Relaxed structures: GaSb/Hg0.0625Zn0.9375Te on GaSb(110)

Each layer is strained to the substrate's lattice, and an alloy is one quasirandom cell.

A superlattice of the two layers (Ga32Hg2Sb32Te32Zn30), relaxed in r2SCAN:
128
Lattice="8.6394 0 0 0 12.218 0 0 0 34.5819" pbc="T T T"
Sb 2.161 4.608 1.037
Sb 6.478 4.608 1.037
Sb 2.158 10.717 1.038
Sb 6.481 10.717 1.038
Ga 4.32 0.001 1.14
Ga 0 6.113 1.137
Ga 4.32 6.114 1.145
Ga 0 0.003 1.154
Sb 0 1.621 3.233
Sb 4.32 1.617 3.228
Ga 2.161 3.149 3.23
Ga 6.479 3.149 3.23
Sb 0 7.726 3.228
Sb 4.32 7.727 3.232
Ga 2.161 9.256 3.229
Ga 6.479 9.256 3.229
Ga 0 0.081 5.38
Ga 4.32 0.081 5.385
Sb 2.161 4.664 5.395
Sb 6.479 4.664 5.395
Ga 0 6.191 5.384
Ga 4.32 6.19 5.383
Sb 2.159 10.771 5.396
Sb 6.48 10.771 5.396
Sb 0 1.615 7.532
Sb 4.32 1.61 7.547
Sb 0 7.717 7.549
Sb 4.32 7.718 7.542
Ga 2.161 3.14 7.554
Ga 6.478 3.14 7.554
Ga 2.16 9.244 7.556
Ga 6.479 9.244 7.556
Ga 0 0.082 9.677
Ga 4.32 0.081 9.706
Sb 2.161 4.664 9.717
Sb 6.479 4.664 9.717
Ga 0 6.192 9.713
Ga 4.32 6.194 9.7
Sb 2.158 10.774 9.714
Sb 6.481 10.774 9.714
Sb 0 1.599 11.832
Sb 4.32 7.737 11.848
Sb 4.32 1.601 11.873
Ga 2.159 3.128 11.874
Ga 6.48 3.128 11.874
Sb 0 7.718 11.875
Ga 2.155 9.254 11.881
Ga 6.485 9.254 11.881
Ga 0 0.074 13.984
Ga 4.32 0.092 14.047
Sb 2.171 4.687 14.014
Sb 6.469 4.687 14.014
Ga 0 6.205 14.046
Ga 4.32 6.214 13.996
Sb 2.164 10.771 14.055
Sb 6.475 10.771 14.055
Sb 0 1.678 16.063
Ga 2.205 3.102 16.12
Ga 6.434 3.102 16.12
Ga 2.177 9.136 16.138
Ga 6.463 9.136 16.138
Sb 4.32 7.615 16.215
Sb 0 7.652 16.247
Sb 4.32 1.538 16.253
Hg 0 0.063 18.212
Zn 0 6.097 18.335
Zn 4.32 6.092 18.33
Zn 4.32 12.196 18.346
Te 2.158 4.536 18.394
Te 6.481 4.536 18.394
Te 2.241 10.564 18.399
Te 6.398 10.564 18.399
Te 4.32 1.447 20.551
Te 0 1.512 20.634
Zn 2.169 2.98 20.552
Zn 6.47 2.98 20.552
Te 0 7.545 20.555
Te 4.32 7.528 20.556
Zn 2.167 9.045 20.555
Zn 6.472 9.045 20.555
Te 2.17 4.521 22.694
Te 6.469 4.521 22.694
Zn 0 6.024 22.707
Zn 4.32 6.025 22.704
Te 2.161 10.608 22.691
Te 6.478 10.608 22.691
Zn 0 12.127 22.705
Zn 4.32 12.139 22.704
Te 0 1.528 24.775
Zn 2.177 2.996 24.846
Zn 6.463 2.996 24.847
Zn 2.169 9.055 24.825
Zn 6.47 9.055 24.825
Te 4.32 1.447 24.862
Te 4.32 7.529 24.853
Te 0 7.552 24.859
Te 2.159 4.502 27.015
Te 6.48 4.502 27.016
Zn 0 6.028 27.015
Zn 4.32 6.025 27.024
Te 2.263 10.513 27.013
Te 6.377 10.513 27.013
Zn 4.32 12.143 27.017
Hg 0 12.144 27.063
Te 4.32 1.455 29.176
Zn 2.183 3.011 29.192
Zn 6.457 3.011 29.192
Te 0 7.549 29.18
Te 4.32 7.516 29.211
Zn 2.172 9.048 29.191
Zn 6.467 9.048 29.191
Te 0 1.552 29.331
Te 2.167 4.52 31.35
Te 6.473 4.52 31.35
Zn 0 6.027 31.336
Te 2.161 10.612 31.315
Te 6.479 10.612 31.315
Zn 4.32 12.134 31.327
Zn 4.32 6.028 31.381
Zn 0 12.126 31.382
Te 0 1.488 33.506
Te 4.32 1.484 33.472
Zn 2.161 3.042 33.542
Zn 6.478 3.042 33.542
Te 0 7.604 33.474
Te 4.32 7.616 33.496
Zn 2.157 9.165 33.533
Zn 6.483 9.165 33.533
